Relaxed structures: P2/c InNbO4(110) on Cmc21 Cs2S3(010)

3 cells of InNbO4(110) on 2 of Cs2S3(010), with [1-10] along [100]; the film is strained by +3.6% and +1.5% in the plane and −2.3% along its normal. The learned potential PET-MAD placed the film on the substrate, for up to three pairs of terminations. DFT then relaxed up to 6 Å on each side of the interface, with the rest of the substrate held and the rest of the film rigid, and the same atoms of each slab alone.

The interface (32 Cs, 30 In, 30 Nb, 120 O and 48 S atoms), relaxed in r2SCAN+rVV10:
260
Lattice="7.6703 0 0 0 15.9702 0 0 0 53.76" pbc="T T F"
Cs 7.667 0.148 6.993
Cs 7.667 8.133 6.993
Cs 3.835 5.561 7.183
Cs 3.835 13.546 7.183
S 2.157 2.639 7.913
S 5.506 2.642 7.925
S 2.157 10.625 7.913
S 5.506 10.627 7.925
S 3.83 1.474 8.336
S 3.83 9.459 8.336
S 7.662 5.481 9.265
S 7.662 13.466 9.265
S 1.686 6.635 9.703
S 5.971 6.634 9.71
S 1.686 14.62 9.703
S 5.971 14.619 9.71
Cs 0.005 1.77 10.488
Cs 0.005 9.755 10.488
Cs 3.834 3.892 10.819
Cs 3.834 11.877 10.819
Cs 3.835 7.94 12.311
Cs 3.835 15.926 12.311
Cs 0 5.717 12.684
Cs 0 13.702 12.684
S 1.674 2.646 13.399
S 5.996 2.646 13.399
S 1.674 10.631 13.399
S 5.996 10.631 13.399
S 0 1.493 13.849
S 0 9.478 13.849
S 3.835 5.485 14.771
S 3.835 13.47 14.771
S 2.161 6.638 15.221
S 5.509 6.638 15.221
S 2.161 14.623 15.221
S 5.509 14.623 15.221
Cs 3.835 1.725 15.936
Cs 3.835 9.71 15.936
Cs 0 3.948 16.309
Cs 0 11.933 16.309
Cs 0 7.94 17.788
Cs 0 15.926 17.788
Cs 3.835 5.717 18.16
Cs 3.835 13.702 18.16
S 2.161 2.646 18.875
S 5.509 2.646 18.875
S 2.161 10.631 18.875
S 5.509 10.631 18.875
S 3.835 1.493 19.326
S 3.835 9.478 19.326
S 0 5.485 20.247
S 0 13.47 20.247
S 1.674 6.638 20.698
S 5.996 6.638 20.698
S 1.674 14.623 20.698
S 5.996 14.623 20.698
Cs 0 1.725 21.413
Cs 0 9.71 21.413
Cs 3.835 3.948 21.785
Cs 3.835 11.933 21.785
Cs 3.835 8.146 23.029
Cs 3.981 15.763 23.515
Cs 0.073 13.743 23.68
Cs 0.043 5.584 23.791
S 1.737 2.295 24.285
S 5.97 10.798 24.325
S 6.05 2.477 24.376
S 1.73 10.702 24.428
S 0.001 1.184 24.53
S 7.63 9.645 24.803
S 3.607 5.216 25.41
S 5.029 6.624 25.777
S 4.065 13.907 26.535
S 1.948 5.291 26.677
S 5.734 15.122 26.683
S 2.326 15.014 26.811
Cs 3.979 2.334 27.162
Cs 2.619 8.603 27.31
Cs 0.008 12.381 27.269
Cs 0.119 2.277 27.508
O 7.622 4.94 28.637
O 0.08 9.82 28.59
O 4.769 10.703 28.686
O 4.393 5.482 28.845
O 0.113 15.448 28.859
O 4.31 0.22 29.159
In 2.294 5.134 29.186
In 2.223 15.622 29.284
Nb 5.971 15.354 29.42
Nb 6.024 4.92 29.528
Nb 6.275 9.888 29.565
O 5.664 3.117 29.774
O 5.551 13.626 29.848
O 1.672 6.978 29.938
O 5.57 8.22 29.88
In 3.16 10.981 29.864
O 1.718 1.63 29.952
O 1.67 12.345 29.98
O 6.392 0.376 31.042
O 2.553 4.054 31.057
O 2.692 9.341 31.113
O 6.536 11.047 31.076
O 2.572 14.651 31.143
O 6.462 5.767 31.153
Nb 1.67 7.612 31.631
In 5.537 2.231 31.654
Nb 1.67 2.307 31.654
In 5.501 7.55 31.816
O 7.65 8.479 31.824
O 3.692 11.83 31.779
In 5.551 12.874 31.772
Nb 1.591 13.002 31.768
O 7.623 3.081 31.863
O 3.601 6.629 31.947
O 7.583 13.768 31.913
O 3.63 1.315 31.96
O 1.319 0.626 32.691
O 4.937 4.107 32.69
O 1.307 5.986 32.686
O 1.379 11.291 32.727
O 4.945 14.752 32.745
O 4.996 9.436 32.792
Nb 3.263 4.924 32.887
Nb 3.283 15.623 32.876
In 7.157 4.902 32.967
Nb 3.282 10.168 32.972
In 7.178 10.256 32.973
In 7.098 15.636 32.957
O 2.282 3.281 33.477
O 2.292 8.598 33.5
O 2.322 13.858 33.473
O 6.119 1.467 33.642
O 6.152 6.741 33.677
O 6.138 12.061 33.661
O 3.376 0.362 34.643
O 3.376 5.686 34.643
O 3.376 11.009 34.643
O 7.198 3.894 34.792
O 7.198 9.217 34.792
O 7.198 14.541 34.792
In 2.374 2.201 35.323
In 2.374 7.525 35.323
In 2.374 12.848 35.323
Nb 6.175 2.217 35.378
Nb 6.175 7.54 35.378
Nb 6.175 12.863 35.378
O 4.481 3.008 35.524
O 4.481 8.331 35.524
O 4.481 13.654 35.524
O 0.497 1.208 35.559
O 0.497 6.532 35.559
O 0.497 11.855 35.559
O 5.85 0.546 36.352
O 1.863 4.076 36.385
O 5.85 5.87 36.352
O 1.863 9.399 36.385
O 5.85 11.193 36.352
O 1.863 14.722 36.385
Nb 0.168 4.865 36.535
Nb 0.168 10.189 36.535
Nb 0.168 15.512 36.535
In 3.97 4.881 36.59
In 3.97 10.204 36.59
In 3.97 15.527 36.59
O 6.82 3.184 37.118
O 6.82 8.507 37.118
O 6.82 13.83 37.118
O 2.968 1.394 37.27
O 2.968 6.718 37.27
O 2.968 12.041 37.27
O 0.21 0.31 38.272
O 0.21 5.633 38.272
O 0.21 10.957 38.272
O 4.032 3.841 38.421
O 4.032 9.165 38.421
O 4.032 14.488 38.421
In 6.878 2.149 38.952
Nb 3.009 2.164 39.006
Nb 3.009 7.487 39.006
In 6.878 7.472 38.952
Nb 3.009 12.811 39.006
In 6.878 12.795 38.952
O 5.001 1.156 39.188
O 1.316 2.955 39.153
O 5.001 6.479 39.188
O 1.316 8.278 39.153
O 5.001 11.802 39.188
O 1.316 13.602 39.153
O 2.684 0.494 39.981
O 6.367 4.023 40.014
O 2.684 5.817 39.981
O 6.367 9.346 40.014
O 2.684 11.14 39.981
O 6.367 14.67 40.014
In 0.805 4.828 40.218
Nb 4.672 4.813 40.163
Nb 4.672 10.136 40.163
In 0.805 10.151 40.218
In 0.805 15.475 40.218
Nb 4.672 15.46 40.163
O 3.654 3.131 40.747
O 3.654 8.454 40.747
O 3.654 13.778 40.747
O 7.472 1.342 40.899
O 7.472 6.665 40.899
O 7.472 11.988 40.899
O 4.713 0.281 41.89
O 4.713 5.604 41.89
O 4.713 10.927 41.89
O 0.858 3.765 42.043
O 0.858 9.088 42.043
O 0.858 14.411 42.043
In 3.721 2.093 42.567
Nb 7.556 2.092 42.64
In 3.721 7.416 42.567
Nb 7.556 7.416 42.64
In 3.721 12.74 42.567
Nb 7.556 12.739 42.64
O 1.873 1.076 42.839
O 5.869 2.908 42.802
O 1.873 6.399 42.839
O 5.869 8.232 42.802
O 1.873 11.723 42.839
O 5.869 13.555 42.802
O 7.22 0.418 43.601
O 3.235 3.921 43.611
O 7.22 5.741 43.601
O 3.235 9.245 43.611
O 7.22 11.064 43.601
O 3.235 14.568 43.611
Nb 1.534 4.715 43.812
In 5.342 4.78 43.778
Nb 1.534 10.038 43.812
In 5.342 10.103 43.778
Nb 1.534 15.362 43.812
In 5.342 15.426 43.778
O 0.587 2.988 44.413
O 0.587 8.311 44.413
O 0.587 13.634 44.413
O 4.473 1.307 44.495
O 4.473 6.631 44.495
O 4.473 11.954 44.495
O 1.491 0.002 45.54
O 1.491 5.325 45.54
O 1.491 10.649 45.54
O 5.112 3.951 45.665
O 5.112 9.275 45.665
O 5.112 14.598 45.665
Nb 4.759 2.236 46.095
Nb 4.759 7.559 46.095
Nb 4.759 12.883 46.095
In 0.918 1.88 46.154
In 0.918 7.203 46.154
In 0.918 12.527 46.154
O 6.515 1.745 46.707
O 6.515 7.068 46.707
O 6.515 12.392 46.707
O 2.973 2.206 46.774
O 2.973 7.529 46.774
O 2.973 12.853 46.774

The strained slab of P2/c InNbO4(110) alone (30 In, 30 Nb and 120 O atoms), relaxed in r2SCAN+rVV10:
180
Lattice="7.6703 0 0 0 15.9702 0 0 0 32" pbc="T T F"
O 0.224 4.834 6.98
O 0.225 10.158 6.98
O 0.224 15.481 6.98
O 4.352 5.308 7.056
O 4.352 10.632 7.056
O 4.351 15.954 7.056
In 2.276 5.152 7.601
In 2.276 10.476 7.601
In 2.276 15.799 7.601
Nb 6.108 4.812 7.66
Nb 6.108 10.135 7.66
Nb 6.108 15.459 7.66
O 5.746 3.104 8.104
O 5.747 8.428 8.104
O 5.746 13.751 8.104
O 1.706 1.706 8.226
O 1.706 7.029 8.226
O 1.707 12.353 8.226
O 6.392 0.409 9.264
O 6.392 5.732 9.264
O 6.392 11.056 9.264
O 2.605 4.046 9.355
O 2.605 9.37 9.355
O 2.605 14.693 9.355
Nb 1.662 2.32 9.954
In 5.525 2.263 9.991
Nb 1.662 7.643 9.954
In 5.525 7.587 9.991
In 5.525 12.91 9.991
Nb 1.662 12.967 9.954
O 3.642 1.299 10.168
O 7.63 3.11 10.158
O 3.642 6.622 10.168
O 7.63 8.433 10.158
O 3.642 11.945 10.168
O 7.63 13.757 10.158
O 1.319 0.637 10.934
O 1.319 5.96 10.934
O 1.319 11.284 10.934
O 4.984 4.131 10.976
O 4.984 9.455 10.976
O 4.984 14.778 10.976
Nb 3.295 4.948 11.13
Nb 3.296 10.271 11.13
Nb 3.296 15.595 11.13
In 7.133 4.943 11.195
In 7.133 10.266 11.195
In 7.133 15.59 11.195
O 2.33 3.274 11.724
O 2.33 8.597 11.724
O 2.33 13.921 11.724
O 6.144 1.434 11.884
O 6.144 6.757 11.884
O 6.144 12.081 11.884
O 3.388 0.37 12.875
O 3.388 5.693 12.875
O 3.388 11.017 12.875
O 7.21 3.902 13.024
O 7.21 9.225 13.024
O 7.21 14.549 13.024
In 2.386 2.209 13.555
Nb 6.187 2.224 13.609
In 2.386 7.532 13.555
Nb 6.187 7.548 13.609
In 2.386 12.856 13.555
Nb 6.187 12.871 13.609
O 0.509 1.216 13.791
O 4.493 3.015 13.755
O 0.509 6.539 13.791
O 4.493 8.339 13.755
O 0.509 11.863 13.791
O 4.493 13.662 13.755
O 5.862 0.554 14.583
O 1.875 4.083 14.617
O 5.862 5.877 14.583
O 1.875 9.407 14.617
O 5.862 11.201 14.583
O 1.875 14.73 14.617
Nb 0.18 4.873 14.766
In 3.982 4.888 14.821
Nb 0.18 10.196 14.766
In 3.982 10.212 14.821
Nb 0.18 15.52 14.766
In 3.982 15.535 14.821
O 6.832 3.191 15.35
O 6.832 8.514 15.35
O 6.832 13.838 15.35
O 2.979 1.402 15.502
O 2.979 6.725 15.502
O 2.979 12.049 15.502
O 0.222 0.317 16.503
O 0.222 5.641 16.503
O 0.222 10.964 16.503
O 4.044 3.849 16.652
O 4.044 9.172 16.652
O 4.044 14.496 16.652
Nb 3.021 2.172 17.238
In 6.89 2.156 17.183
Nb 3.021 7.495 17.238
In 6.89 7.48 17.183
Nb 3.021 12.818 17.238
In 6.89 12.803 17.183
O 5.013 1.163 17.419
O 1.327 2.963 17.384
O 5.013 6.487 17.419
O 1.327 8.286 17.384
O 5.013 11.81 17.419
O 1.327 13.609 17.384
O 2.696 0.501 18.212
O 6.379 4.031 18.245
O 2.696 5.824 18.212
O 6.379 9.354 18.245
O 2.696 11.148 18.212
O 6.379 14.677 18.245
In 0.817 4.835 18.45
Nb 4.684 4.82 18.395
Nb 4.684 10.144 18.395
In 0.817 10.159 18.45
In 0.817 15.482 18.45
Nb 4.684 15.467 18.395
O 3.666 3.139 18.979
O 3.666 8.462 18.979
O 3.666 13.785 18.979
O 7.484 1.349 19.13
O 7.484 6.673 19.13
O 7.484 11.996 19.13
O 4.725 0.288 20.122
O 4.725 5.612 20.122
O 4.725 10.935 20.122
O 0.87 3.772 20.275
O 0.87 9.096 20.275
O 0.87 14.419 20.275
In 3.733 2.1 20.798
In 3.733 7.424 20.798
In 3.733 12.747 20.798
Nb 7.568 2.1 20.871
Nb 7.568 7.423 20.871
Nb 7.568 12.747 20.871
O 5.881 2.916 21.034
O 5.881 8.239 21.034
O 5.881 13.563 21.034
O 1.885 1.083 21.07
O 1.885 6.407 21.07
O 1.885 11.73 21.07
O 7.232 0.425 21.832
O 3.247 3.929 21.843
O 7.232 5.749 21.832
O 3.247 9.252 21.843
O 7.232 11.072 21.832
O 3.247 14.576 21.843
Nb 1.546 4.722 22.044
In 5.354 4.787 22.009
Nb 1.546 10.046 22.044
In 5.354 10.111 22.009
Nb 1.546 15.369 22.044
In 5.354 15.434 22.009
O 0.599 2.995 22.645
O 0.599 8.319 22.645
O 0.599 13.642 22.645
O 4.485 1.315 22.726
O 4.485 6.638 22.726
O 4.485 11.962 22.726
O 1.503 0.009 23.772
O 1.503 5.333 23.772
O 1.503 10.656 23.772
O 5.124 3.959 23.896
O 5.124 9.282 23.896
O 5.124 14.606 23.896
Nb 4.771 2.244 24.326
Nb 4.771 7.567 24.326
Nb 4.771 12.89 24.326
In 0.93 1.887 24.385
In 0.93 7.211 24.385
In 0.93 12.534 24.385
O 6.527 1.752 24.938
O 6.527 7.076 24.938
O 6.527 12.399 24.938
O 2.985 2.214 25.005
O 2.985 7.537 25.005
O 2.985 12.86 25.005
